Relaxed surfaces of MgZn3O4 (Pmn21)

Miller indices refer to the conventional cell with roughly a = 6.5 Å, b = 5.7 Å, c = 5.2 Å. A slab's termination, or an adsorbate's site, needn't be the most stable one. Unless it was free, the lattice is the bulk crystal's, which may come from another functional.

A (010) slab with H2O added as an adsorbate (H2Mg4O17Zn12), relaxed in r2SCAN with the first 20 atoms held:
35
Lattice="5.1868 0 0 0 6.4858 0 0 0 23.6896" pbc="T T F"
O 0.616 1.609 5.95
O 0.616 4.876 5.95
Zn 2.43 1.626 6.239
Zn 2.43 4.86 6.239
Zn 0.023 3.243 6.723
Mg 5.183 0 6.774
O 3.231 0 6.872
O 3.23 3.243 6.889
O 0.626 0 8.69
O 0.65 3.243 8.704
Zn 2.594 0 8.81
Mg 2.614 3.243 8.789
Zn 0.033 1.627 9.618
Zn 0.033 4.859 9.618
O 3.234 1.625 9.679
O 3.234 4.861 9.679
O 0.641 1.618 11.511
O 0.641 4.868 11.511
Zn 2.626 1.616 11.571
Zn 2.626 4.87 11.571
Mg 0.031 0.013 12.423
Zn 0.02 3.231 12.41
O 3.248 0.003 12.487
O 3.228 3.239 12.501
O 0.644 3.191 14.326
O 0.637 6.483 14.309
Mg 2.614 3.233 14.397
Zn 2.627 6.461 14.411
Zn 5.057 4.839 14.915
O 3.234 4.846 15.238
O 3.22 1.611 15.309
Zn 5.125 1.59 15.274
H 2.19 1.596 16.319
O 1.253 1.631 16.828
H 1.235 0.902 17.453
